Relaxed structures from a DFT study of an N vacancy near the interface of Si3N4 on the polar faces of Al0.25Ga0.75N

They can include metastable forms and reference structures, such as a clean host or a free molecule. Learned potentials proposed many of the starting structures, and made any amorphous part.

A periodic cell (Al20Ga55H21N145Si50, charge +2, net moment 1 μB), relaxed in r2SCAN:
291
Lattice="11.4786 0 0 -0.4415 11.4701 0 -0.3003 -0.2072 23.7841" pbc="T T T"
H 7.243 10.316 0.025
N 10.233 1.155 0.494
N 9.108 4.325 0.491
N 0.053 6.574 0.49
N 6.982 1.967 0.733
N 5.9 5.103 0.73
N 3.323 5.702 0.692
N 3.836 2.671 0.826
N 2.161 8.854 0.794
N 10.572 9.639 0.799
N 4.309 11.071 0.782
N 1.653 0.375 0.93
N 0.803 3.514 0.854
N 8.298 7.355 0.865
N 5.254 8.059 0.973
N 7.477 10.421 1.002
Ga 8.728 2.468 1.218
Ga 10.905 4.822 1.329
Ga 7.767 5.541 1.251
Ga 1.829 7.003 1.251
Ga 10.136 7.821 1.313
Al 9.265 10.931 1.32
Ga 6.538 0.275 1.432
Al 0.434 1.643 1.365
Ga 5.7 3.196 1.355
Al 0.848 10.144 1.395
Ga 3.365 0.854 1.459
Ga 2.61 4.028 1.479
Ga 3.909 9.346 1.516
Ga 7.02 8.634 1.557
Al 4.829 6.356 1.662
N 8.791 2.492 3.213
N 10.944 4.817 3.242
N 7.798 5.521 3.236
N 1.787 7.049 3.248
N 9.238 10.914 3.224
N 0.374 1.732 3.262
N 5.664 3.309 3.32
N 10.112 7.813 3.26
N 0.87 10.039 3.3
N 6.531 0.194 3.366
N 3.49 0.944 3.387
N 2.593 4.075 3.381
N 3.901 9.316 3.428
N 4.794 6.332 3.472
N 6.955 8.598 3.455
Ga 1.688 0.414 3.929
Ga 10.102 1.226 3.929
Ga 7 2.002 3.925
Ga 0.795 3.504 3.942
Ga 9.177 4.278 3.901
Ga -0.021 6.574 3.931
Ga 8.332 7.298 3.937
Ga 10.552 9.622 3.921
Ga 3.918 2.74 3.988
Al 6.105 5.028 3.969
Al 3.029 5.811 4.006
Al 2.146 8.823 3.97
Ga 7.466 10.424 3.976
Ga 4.349 11.142 4.049
Al 5.226 8.104 4.061
N 6.112 5.032 5.845
N 1.693 0.443 5.887
N 10.096 1.22 5.874
N 6.985 1.951 5.887
N 3.893 2.747 5.918
N 0.777 3.536 5.888
N 9.248 4.294 5.853
N 2.989 5.834 5.88
N -0.018 6.545 5.885
N 8.336 7.338 5.875
N 5.194 8.129 5.917
N 2.162 8.824 5.87
N 10.536 9.637 5.864
N 7.424 10.448 5.916
N 4.367 11.122 5.986
Al 6.549 0.206 6.535
Ga 0.382 1.728 6.548
Ga 8.762 2.494 6.499
Ga 5.671 3.25 6.537
Ga 2.561 4.033 6.538
Al 10.979 4.793 6.494
Ga 7.878 5.546 6.492
Ga 4.782 6.311 6.529
Al 1.711 7.088 6.507
Ga 10.113 7.855 6.505
Ga 6.991 8.633 6.506
Al 3.885 9.359 6.532
Ga 0.829 10.127 6.543
Ga 9.214 10.908 6.537
Ga 3.451 0.957 6.567
N 6.534 0.214 8.432
N 8.755 2.501 8.439
N 10.987 4.789 8.392
N 7.824 5.55 8.422
N 1.716 7.096 8.385
N 10.101 7.903 8.447
N 6.946 8.622 8.443
N 3.911 9.329 8.416
N 3.419 1.001 8.522
N 0.414 1.701 8.515
N 5.627 3.28 8.488
N 2.605 4.002 8.486
N 4.823 6.311 8.477
N 0.842 10.188 8.511
N 9.211 10.913 8.484
Ga 9.197 4.309 9.02
Al 6.104 5.029 9.05
Ga -0.05 6.6 9.023
Ga 8.314 7.357 9.01
Al 5.219 8.092 9.026
Ga 10.085 1.235 9.104
Ga 6.981 1.996 9.091
Al 3.895 2.754 9.108
Ga 0.833 3.516 9.13
Ga 3.013 5.813 9.094
Ga 2.144 8.859 9.12
Ga 7.427 10.408 9.082
Ga 4.306 11.135 9.069
Al 1.712 0.453 9.163
Ga 10.554 9.687 9.178
N 9.188 4.317 10.943
N 6.121 5.005 10.941
N -0.029 6.651 10.943
N 8.335 7.386 10.918
N 5.203 8.095 10.912
N 10.066 1.301 11.05
N 3.898 2.769 11.007
N 2.954 5.847 11.041
N 7.425 10.417 11.042
N 4.259 11.057 11.009
N 1.679 0.461 11.087
N 7.037 1.984 11.063
N 0.812 3.502 11.132
N 2.166 8.816 11.086
N 10.55 9.757 11.198
Ga 10.958 4.875 11.515
Ga 4.777 6.281 11.546
Ga 6.461 0.171 11.594
Al 8.784 2.584 11.576
Ga 5.667 3.232 11.623
Ga 7.853 5.626 11.573
Ga 10.086 7.909 11.601
Ga 6.976 8.604 11.557
Al 3.918 9.276 11.598
Ga 3.467 0.972 11.716
Al 0.348 1.712 11.652
Al 1.656 7.079 11.675
Ga 9.126 11.029 11.745
Ga 2.602 4.062 11.783
Ga 0.926 10.132 11.865
H 0.237 1.515 13.236
H 3.694 1.129 13.294
N 6.1 0.023 13.433
N 8.944 2.958 13.387
N 10.777 5.224 13.44
N 4.997 6.134 13.445
N 8.053 5.782 13.491
N 9.966 7.839 13.501
N 6.961 8.308 13.452
N 4.029 8.72 13.549
N 1.37 7.175 13.551
N 5.585 3.155 13.74
N 2.972 4.27 13.67
N 9.024 0.01 13.805
H -0.021 4.564 13.846
N 1.531 9.87 13.833
H 6.561 3.406 13.94
Si 9.135 4.586 13.922
H 4.24 9.657 13.937
Si 8.369 7.427 14.004
Si 5.463 7.649 14.031
Si -0.24 6.861 14.11
Si 4.574 4.678 14.202
H 0.471 2.68 14.254
Si 2.347 8.386 14.305
H 9.327 10.99 14.354
Si 5.634 1.363 14.455
Si 6.964 11.186 14.495
Si 8.841 1.73 14.559
N 0.567 3.415 14.972
Si 2.183 3.922 15.127
Si 0.876 10.641 15.141
N 7.274 1.395 15.162
N 1.53 0.845 15.437
N 9.213 4.354 15.594
N 10.646 10.706 15.558
N 5.646 7.689 15.746
N 8.43 7.846 15.722
N 4.674 0.522 15.786
N 10.085 1.872 15.786
N 3.372 2.8 15.794
N 6.592 10.197 15.819
N 4.747 4.878 15.942
N -0.414 6.787 15.874
Si 10.627 3.485 15.971
N 2.756 8.106 15.995
Si -0.108 0.854 16.164
Si 3.046 1.214 16.173
H 9.045 5.14 16.207
N 1.971 5.265 16.275
Si 7.007 8.59 16.302
Si 4.324 7.997 16.718
Si 4.631 3.394 16.84
Si 9.755 7.562 16.768
N 1.226 10.061 16.798
Si 5.269 10.902 16.794
H 6.509 2.101 16.979
Si 3.479 5.439 17.035
Si 0.513 5.794 16.99
Si -0.431 10.228 17.172
N -0.349 4.169 17.436
N 4.207 9.628 17.377
Si 2.473 9.204 17.456
N 5.773 2.42 17.615
H 6.75 5.904 17.723
N 2.664 1.367 17.838
N 10.239 8.926 17.797
N -0.223 0.374 17.904
N 3.986 6.782 17.923
N 9.323 6.398 17.963
N 7.046 8.744 18.024
N 6.831 0.136 18.08
N 3.603 4.062 18.1
H 2.084 0.647 18.241
H 8.865 2.098 18.409
N 0.531 6.793 18.421
Si 7.85 5.857 18.695
Si 2.834 2.732 18.845
Si 10.152 3.929 18.832
Si 7.332 10.339 18.761
Si 5.839 1.311 19.059
N 8.459 4.328 19.116
N 9.477 2.192 19.235
Si 10.516 6.493 19.212
N 2.092 8.86 19.199
Si 10.338 0.619 19.366
N 8.951 10.633 19.42
Si 10.092 9.269 19.508
Si 4.117 6.386 19.636
Si 6.476 8.074 19.577
N 5.004 -0.133 19.848
Si 1.496 7.318 19.785
N 4.142 2.267 19.893
N 1.483 3.033 19.892
N 5.143 5.029 19.907
N 10.993 4.953 19.912
N 2.456 5.926 20.103
N 7.434 6.766 20.135
N 4.849 7.946 20.126
N 9.855 7.743 20.174
N 6.648 9.697 20.205
N 6.546 2.475 20.339
N 2.204 0.334 20.363
Si 8.06 3.225 20.358
N -0.015 9.87 20.447
Si 1.192 4.669 20.466
Si 1.739 10.066 20.451
Si 3.848 0.737 20.658
Si 5.082 3.505 20.664
Si 4.787 9.704 20.681
Si 1.164 1.572 20.908
N 11.031 0.882 21.003
H -0.389 10.644 21.005
Si 8.657 7.298 21.312
N 0.642 7.368 21.431
H 0.105 8.234 21.442
N 3.131 9.849 21.574
Si 7.273 10.024 21.794
N 8.434 0.219 22.058
N 9.523 5.912 22.144
N 4.259 3.685 22.237
N 0.82 4.802 22.183
N 8.191 8.656 22.201
N 4.142 0.93 22.329
N 5.544 10.105 22.293
Si 9.907 1.147 22.441
N 1.677 2.201 22.427
N 10.306 2.911 22.403
H 4.6 6.274 22.407
H 7.671 0.718 22.538
Si 9.093 4.194 22.464
Si -0.186 6.187 22.466
Si 4.063 10.794 22.822
Si 3.381 2.316 22.899
Si 0.464 3.31 22.917
Si 4.344 5.082 23.235
H 1.96 8.698 23.559
H 10.211 9.413 23.559
H 7.95 7.415 23.652
H 4.972 7.858 23.735

A periodic cell (Al20Ga55H21N145Si50, charge +2, net moment 1 μB), relaxed in r2SCAN:
291
Lattice="11.4786 0 0 -0.4415 11.4701 0 -0.3003 -0.2072 23.7841" pbc="T T T"
N 10.19 1.203 0.409
N 0.045 6.594 0.512
N 5.796 5.074 0.628
N 6.932 1.981 0.727
N 3.232 5.736 0.716
N 3.747 2.702 0.785
N 0.708 3.533 0.827
N 8.252 7.359 0.832
N 2.132 8.879 0.795
N 10.543 9.651 0.779
N 4.275 11.098 0.754
N 1.62 0.392 0.928
N 9.113 4.303 0.899
N 5.221 8.064 0.956
N 7.443 10.435 0.97
Ga 8.692 2.435 1.229
Ga 7.703 5.555 1.23
Al 0.379 1.656 1.331
Ga 5.64 3.193 1.336
Ga 1.781 7.048 1.297
Ga 10.098 7.831 1.296
Al 9.236 10.957 1.265
Ga 6.507 0.286 1.417
Ga 10.891 4.864 1.389
Al 0.814 10.162 1.39
Ga 3.33 0.857 1.467
Ga 2.515 4.042 1.475
Ga 6.991 8.651 1.538
Ga 3.883 9.368 1.499
Al 4.785 6.361 1.647
N 0.34 1.744 3.243
N 8.752 2.478 3.239
N 7.747 5.538 3.23
N 10.081 7.82 3.245
N 9.213 10.927 3.187
N 5.623 3.321 3.299
N 10.938 4.837 3.298
N 1.759 7.071 3.271
N 0.843 10.05 3.294
N 6.5 0.201 3.352
N 3.464 0.956 3.382
N 2.552 4.084 3.372
N 6.929 8.61 3.435
N 3.878 9.328 3.412
N 4.764 6.337 3.454
Ga 1.654 0.427 3.922
Ga 10.076 1.226 3.931
Ga 6.962 2.006 3.925
Ga 9.146 4.281 3.89
Ga 8.303 7.311 3.932
Ga 10.521 9.634 3.906
Ga 3.883 2.753 3.985
Ga 0.763 3.505 3.961
Al 6.068 5.033 3.97
Al 2.999 5.819 4.007
Ga -0.05 6.596 3.957
Al 5.203 8.114 4.049
Al 2.123 8.842 3.976
Ga 7.444 10.437 3.959
Ga 4.325 11.15 4.047
N 9.226 4.3 5.848
N 6.091 5.036 5.841
N 1.676 0.449 5.88
N 10.081 1.221 5.875
N 6.961 1.956 5.884
N 3.873 2.753 5.913
N 0.761 3.536 5.9
N 2.973 5.837 5.878
N -0.034 6.558 5.901
N 8.319 7.344 5.868
N 5.178 8.133 5.904
N 2.149 8.833 5.872
N 10.518 9.643 5.852
N 7.408 10.454 5.902
N 4.35 11.127 5.981
Al 6.533 0.209 6.532
Ga 8.743 2.499 6.494
Ga 5.651 3.255 6.541
Ga 2.546 4.038 6.547
Al 10.961 4.799 6.495
Ga 7.861 5.551 6.491
Ga 4.767 6.318 6.532
Al 1.699 7.095 6.513
Ga 10.096 7.864 6.511
Ga 6.976 8.639 6.503
Al 3.873 9.364 6.534
Ga 0.812 10.132 6.544
Ga 9.198 10.91 6.537
Ga 3.434 0.961 6.568
Ga 0.366 1.729 6.556
N 6.528 0.214 8.428
N 8.748 2.503 8.434
N 10.983 4.791 8.391
N 7.818 5.554 8.42
N 1.716 7.095 8.388
N 10.099 7.904 8.45
N 6.943 8.623 8.44
N 3.91 9.329 8.415
N 3.413 1.002 8.522
N 0.409 1.699 8.517
N 5.619 3.284 8.487
N 2.602 4.004 8.489
N 4.82 6.314 8.477
N 0.838 10.186 8.511
N 9.205 10.91 8.482
Ga 9.194 4.312 9.02
Ga -0.05 6.6 9.029
Ga 8.313 7.359 9.018
Al 5.218 8.093 9.034
Ga 10.079 1.234 9.101
Ga 6.973 1.997 9.09
Al 3.889 2.755 9.117
Ga 0.829 3.516 9.134
Al 6.102 5.032 9.055
Ga 3.013 5.813 9.102
Ga 2.145 8.857 9.125
Ga 7.42 10.408 9.085
Ga 4.302 11.135 9.075
Al 1.708 0.45 9.169
Ga 10.551 9.686 9.187
N 9.197 4.319 10.94
N 6.13 5.004 10.945
N -0.012 6.643 10.949
N 8.352 7.387 10.926
N 5.216 8.093 10.919
N 10.068 1.296 11.042
N 3.901 2.767 11.013
N 2.97 5.841 11.046
N 7.425 10.416 11.043
N 4.26 11.053 11.012
N 1.681 0.452 11.091
N 7.036 1.984 11.058
N 0.82 3.497 11.13
N 2.182 8.805 11.088
N 10.558 9.75 11.208
Ga 10.971 4.869 11.522
Ga 6.461 0.173 11.598
Al 8.786 2.582 11.562
Ga 5.67 3.233 11.636
Ga 7.863 5.626 11.581
Ga 4.79 6.28 11.562
Ga 10.11 7.897 11.619
Ga 6.99 8.602 11.568
Al 3.931 9.271 11.615
Ga 3.468 0.969 11.723
Al 0.349 1.708 11.653
Al 1.675 7.069 11.686
Ga 9.129 11.026 11.747
Ga 2.607 4.06 11.799
Ga 0.946 10.117 11.869
H 0.228 1.525 13.234
H 3.684 1.126 13.297
N 6.092 0.03 13.436
N 8.947 2.95 13.364
N 10.815 5.195 13.453
N 8.091 5.783 13.495
N 5.028 6.128 13.458
N 10.028 7.807 13.519
N 7.004 8.302 13.461
N 1.421 7.139 13.568
N 4.078 8.699 13.57
N 5.587 3.161 13.741
N 2.964 4.295 13.681
N 9.024 -0.004 13.79
N 1.61 9.824 13.822
H 6.563 3.415 13.941
H 0.004 4.521 13.857
Si 9.16 4.568 13.912
Si 8.42 7.425 14.012
H 4.272 9.639 13.956
Si -0.18 6.822 14.143
Si 5.512 7.635 14.05
Si 4.57 4.682 14.218
H 0.491 2.665 14.298
Si 2.409 8.335 14.328
H 9.326 10.972 14.334
Si 5.634 1.371 14.47
Si 8.85 1.723 14.537
Si 6.962 11.196 14.489
N 0.588 3.391 15.023
Si 0.95 10.616 15.109
N 7.284 1.402 15.15
Si 2.203 3.916 15.152
N 1.565 0.823 15.368
N 10.717 10.649 15.514
N 9.221 4.318 15.579
N 10.115 1.83 15.725
N 8.496 7.883 15.72
N 4.68 0.502 15.801
N 3.415 2.779 15.753
N 5.712 7.687 15.766
N 6.605 10.214 15.817
N -0.337 6.758 15.918
Si 10.627 3.444 15.993
N 4.726 4.892 15.955
N 2.828 8.023 16.037
Si -0.074 0.816 16.091
Si 3.05 1.211 16.151
H 9.069 5.122 16.171
N 1.954 5.219 16.334
Si 7.064 8.623 16.294
Si 9.844 7.587 16.745
Si 4.403 7.955 16.768
N 1.33 10.056 16.769
Si 5.278 10.9 16.809
Si 4.606 3.401 16.852
H 6.503 2.13 17.014
Si 3.471 5.431 17.084
Si 0.483 5.666 17.079
Si -0.33 10.215 17.136
N 4.251 9.592 17.414
N 11.011 4.146 17.49
Si 2.519 9.15 17.469
N 5.747 2.427 17.633
H 6.708 6.324 17.611
N -0.141 0.344 17.83
N 2.568 1.404 17.792
N 10.392 8.897 17.787
N 9.381 6.437 17.913
N 4.093 6.729 18.004
N 7.107 8.814 18.009
N 6.819 0.176 18.079
N 3.597 4.063 18.113
H 1.96 0.694 18.172
H 8.596 1.929 18.268
Si 7.844 6.019 18.482
Si 9.728 3.819 18.668
N 7.997 4.325 18.662
N 0.572 6.445 18.657
Si 7.366 10.409 18.73
N 9.412 2.127 18.849
Si 2.789 2.758 18.787
Si 5.818 1.352 19.08
Si 10.294 0.692 19.187
N 2.061 8.768 19.204
Si 10.447 6.369 19.28
N 8.994 10.651 19.316
Si 10.146 9.283 19.465
Si 6.574 8.16 19.561
Si 4.402 6.365 19.718
N 4.987 -0.108 19.845
N 4.072 2.223 19.83
Si 1.591 7.176 19.869
N 1.603 3.133 20.002
N 10.228 4.796 20.003
N 7.546 6.84 20.047
Si 7.201 4.069 20.168
N 5.5 4.961 20.2
N 9.946 7.76 20.154
N 4.975 7.969 20.159
N 6.669 9.785 20.18
N 2.13 0.337 20.337
N 2.784 5.947 20.326
N 6.433 2.539 20.431
Si 1.708 10.048 20.423
N -0.033 9.899 20.475
Si 3.77 0.717 20.618
Si 4.931 3.42 20.671
Si 4.818 9.747 20.66
Si 1.082 1.609 20.843
N 10.924 1.031 20.865
Si 2.082 4.506 21.014
H -0.398 10.72 20.959
Si 8.721 7.426 21.283
Si 9.289 4.485 21.442
H 0.211 8.229 21.409
N 0.745 7.358 21.472
N 3.128 9.897 21.532
Si 7.271 10.125 21.766
N 8.35 0.317 21.966
N 3.662 3.829 22.06
H 7.534 0.876 22.244
N 0.824 4.808 22.183
N 9.565 6.076 22.173
N 8.218 8.772 22.159
N 4.039 0.999 22.302
Si 9.773 1.284 22.313
N 10.053 3.09 22.348
N 5.533 10.179 22.273
N 1.435 2.151 22.446
H 4.445 6.318 22.424
Si -0.145 6.241 22.488
Si 4.037 10.848 22.791
Si 3.12 2.272 22.904
Si 0.261 3.341 22.891
Si 4.16 5.132 23.234
H 10.193 9.425 23.538
H 7.912 7.392 23.617
H 1.918 8.698 23.557
H 4.942 7.865 23.719
H 6.885 10.123 23.781

A periodic cell (Al20Ga55H21N145Si50, charge +3), relaxed in r2SCAN:
291
Lattice="11.4786 0 0 -0.4415 11.4701 0 -0.3003 -0.2072 23.7841" pbc="T T T"
H 7.24 10.312 0.028
N 10.233 1.154 0.493
N 9.107 4.325 0.492
N 0.053 6.575 0.49
N 6.981 1.966 0.731
N 5.899 5.103 0.728
N 3.321 5.703 0.692
N 3.836 2.673 0.824
N 2.16 8.854 0.796
N 10.572 9.639 0.801
N 4.308 11.073 0.783
N 1.653 0.375 0.929
N 0.803 3.514 0.854
N 8.298 7.354 0.871
N 5.253 8.059 0.976
N 7.476 10.42 1.004
Ga 8.725 2.467 1.222
Ga 10.905 4.822 1.333
Ga 7.764 5.54 1.256
Ga 1.83 7.003 1.255
Ga 10.135 7.823 1.318
Al 9.264 10.93 1.323
Ga 6.539 0.275 1.436
Al 0.432 1.643 1.368
Ga 5.7 3.196 1.357
Al 0.848 10.144 1.398
Ga 3.365 0.856 1.462
Ga 2.61 4.029 1.481
Ga 3.909 9.346 1.52
Ga 7.018 8.633 1.563
Al 4.828 6.356 1.664
N 8.79 2.491 3.214
N 10.944 4.816 3.244
N 7.798 5.519 3.238
N 9.237 10.913 3.226
N 0.374 1.731 3.264
N 5.664 3.308 3.321
N 1.786 7.048 3.25
N 10.112 7.812 3.263
N 0.87 10.04 3.302
N 6.53 0.194 3.369
N 3.489 0.944 3.389
N 2.592 4.074 3.383
N 3.901 9.315 3.431
N 4.793 6.331 3.475
N 6.954 8.597 3.459
Ga 1.687 0.413 3.932
Ga 10.101 1.224 3.93
Ga 6.999 2.001 3.927
Ga 0.795 3.503 3.943
Ga 9.176 4.277 3.902
Ga -0.022 6.573 3.933
Ga 8.332 7.297 3.939
Ga 10.552 9.622 3.923
Ga 3.917 2.74 3.989
Al 6.104 5.026 3.971
Al 3.029 5.81 4.007
Al 2.145 8.822 3.972
Ga 7.465 10.423 3.977
Ga 4.348 11.141 4.05
Al 5.225 8.103 4.063
N 6.111 5.03 5.849
N 1.693 0.442 5.89
N 10.096 1.218 5.876
N 6.985 1.949 5.89
N 3.893 2.745 5.922
N 0.777 3.534 5.891
N 9.247 4.292 5.856
N 2.988 5.831 5.883
N -0.018 6.543 5.888
N 8.336 7.335 5.878
N 5.193 8.126 5.92
N 2.161 8.822 5.873
N 10.536 9.635 5.866
N 7.424 10.446 5.919
N 4.366 11.12 5.989
Al 6.548 0.203 6.533
Ga 0.382 1.726 6.547
Ga 8.762 2.492 6.497
Ga 5.67 3.248 6.536
Ga 2.561 4.031 6.537
Al 10.979 4.791 6.494
Ga 7.878 5.544 6.491
Ga 4.781 6.309 6.528
Al 1.71 7.085 6.507
Ga 10.113 7.853 6.503
Ga 6.991 8.631 6.504
Al 3.884 9.357 6.532
Ga 0.829 10.125 6.542
Ga 9.214 10.907 6.535
Ga 3.451 0.955 6.566
N 6.534 0.21 8.434
N 8.756 2.498 8.441
N 10.987 4.786 8.395
N 7.824 5.547 8.424
N 1.717 7.091 8.389
N 10.102 7.9 8.448
N 6.946 8.619 8.444
N 3.91 9.326 8.419
N 3.419 0.998 8.525
N 0.415 1.698 8.518
N 5.627 3.277 8.492
N 2.606 3.999 8.491
N 4.821 6.308 8.482
N 0.843 10.185 8.514
N 9.212 10.911 8.485
Ga 9.197 4.305 9.015
Al 6.105 5.026 9.044
Ga -0.051 6.598 9.02
Ga 8.314 7.354 9.004
Al 5.219 8.089 9.022
Ga 10.086 1.232 9.101
Ga 6.983 1.991 9.084
Al 3.895 2.749 9.103
Ga 0.832 3.512 9.124
Ga 3.013 5.809 9.091
Ga 2.143 8.856 9.116
Ga 7.428 10.404 9.074
Ga 4.306 11.132 9.064
Al 1.712 0.45 9.162
Ga 10.554 9.684 9.17
N 9.188 4.314 10.943
N 6.122 5.002 10.943
N -0.029 6.648 10.945
N 8.335 7.384 10.917
N 5.202 8.089 10.913
N 3.9 2.763 11.012
N 7.428 10.412 11.039
N 4.26 11.052 11.01
N 1.682 0.46 11.094
N 10.069 1.299 11.052
N 7.039 1.978 11.064
N 0.815 3.502 11.137
N 2.957 5.839 11.053
N 2.164 8.81 11.088
N 10.55 9.753 11.197
Ga 10.956 4.873 11.508
Ga 4.781 6.278 11.537
Ga 6.976 8.602 11.55
Ga 6.464 0.163 11.585
Al 8.785 2.58 11.572
Ga 5.674 3.228 11.605
Ga 7.856 5.624 11.561
Ga 10.085 7.906 11.592
Al 3.916 9.272 11.591
Ga 3.472 0.962 11.712
Al 0.349 1.712 11.653
Al 1.654 7.076 11.671
Ga 9.129 11.025 11.734
Ga 2.605 4.05 11.762
Ga 0.922 10.128 11.853
H 0.24 1.539 13.243
H 3.724 1.135 13.296
N 6.108 0.008 13.428
N 8.935 2.958 13.386
N 10.767 5.223 13.436
N 4.996 6.127 13.448
N 8.043 5.784 13.489
N 9.961 7.828 13.496
N 6.954 8.308 13.45
N 1.375 7.155 13.559
N 4.024 8.712 13.55
N 3.001 4.242 13.696
N 9.031 0.007 13.803
N 5.596 3.149 13.754
H -0.034 4.561 13.837
N 1.524 9.857 13.833
H 6.579 3.388 13.938
Si 9.127 4.583 13.92
H 4.236 9.65 13.932
Si 8.361 7.429 14.005
Si 5.459 7.655 14.031
Si -0.247 6.853 14.111
Si 4.616 4.666 14.215
H 0.476 2.699 14.251
Si 2.346 8.381 14.306
H 9.337 10.988 14.348
Si 5.648 1.351 14.436
Si 6.973 11.176 14.489
Si 8.844 1.724 14.553
N 0.562 3.433 14.975
Si 0.874 10.639 15.138
N 7.277 1.385 15.157
Si 2.159 3.962 15.155
N 1.535 0.848 15.426
N 9.203 4.359 15.595
N 10.647 10.711 15.556
N 5.643 7.689 15.747
N 8.426 7.848 15.721
N 4.673 0.545 15.774
N 10.088 1.878 15.781
N 3.339 2.841 15.84
N 6.589 10.197 15.817
N -0.419 6.791 15.874
Si 10.617 3.493 15.975
N 4.765 4.883 15.951
N 2.757 8.109 16
Si -0.108 0.857 16.161
Si 3.047 1.212 16.16
H 9.038 5.15 16.202
N 1.973 5.295 16.286
Si 7.005 8.591 16.304
Si 4.327 8.005 16.724
Si 9.751 7.565 16.77
N 1.224 10.065 16.796
Si 5.275 10.915 16.793
Si 4.666 3.409 16.855
H 6.528 2.102 16.977
Si 3.486 5.456 17.04
Si 0.502 5.806 16.999
Si -0.434 10.233 17.171
N -0.35 4.176 17.436
N 4.201 9.643 17.365
Si 2.466 9.208 17.461
N 5.792 2.422 17.613
H 6.753 5.903 17.713
N 2.67 1.365 17.828
N 10.235 8.931 17.795
N -0.218 0.38 17.9
N 3.995 6.79 17.929
N 9.323 6.402 17.966
N 7.043 8.748 18.024
N 6.827 0.14 18.078
N 3.599 4.05 18.078
H 2.06 0.654 18.206
H 8.866 2.102 18.411
N 0.525 6.802 18.424
Si 7.849 5.852 18.688
Si 2.832 2.72 18.85
Si 10.153 3.928 18.837
Si 7.332 10.345 18.762
Si 5.841 1.316 19.071
N 8.461 4.329 19.119
N 9.484 2.196 19.233
Si 10.515 6.491 19.22
N 2.094 8.863 19.197
Si 10.342 0.625 19.367
N 8.952 10.641 19.412
Si 10.086 9.276 19.504
Si 4.131 6.385 19.649
Si 6.474 8.085 19.578
N 5.006 -0.133 19.846
Si 1.499 7.319 19.784
N 4.153 2.267 19.88
N 1.486 3.034 19.889
N 5.15 5.026 19.879
N 10.997 4.953 19.912
N 2.459 5.926 20.096
N 7.434 6.769 20.129
N 4.85 7.954 20.128
N 9.836 7.747 20.174
N 6.652 9.703 20.206
N 2.205 0.338 20.349
N 6.549 2.477 20.34
Si 8.06 3.231 20.368
N -0.018 9.867 20.442
Si 1.739 10.07 20.448
Si 1.195 4.671 20.471
Si 3.849 0.738 20.657
Si 5.087 3.52 20.66
Si 4.785 9.709 20.686
Si 1.163 1.571 20.911
N 11.032 0.88 21.003
H -0.394 10.636 21.007
Si 8.652 7.296 21.329
N 0.627 7.365 21.416
H 0.103 8.239 21.438
N 3.127 9.855 21.571
Si 7.269 10.03 21.8
N 8.432 0.221 22.057
N 9.52 5.912 22.142
N 4.253 3.691 22.228
N 0.82 4.803 22.183
N 8.182 8.656 22.204
N 4.14 0.933 22.325
N 5.54 10.11 22.291
Si 9.905 1.147 22.447
N 1.677 2.202 22.425
N 10.306 2.911 22.399
H 4.594 6.279 22.409
H 7.671 0.72 22.541
Si 9.092 4.192 22.472
Si -0.188 6.185 22.473
Si 4.061 10.8 22.827
Si 3.381 2.321 22.899
Si 0.463 3.309 22.919
Si 4.343 5.084 23.236
H 1.961 8.699 23.561
H 10.212 9.414 23.561
H 7.945 7.411 23.659
H 4.972 7.856 23.738
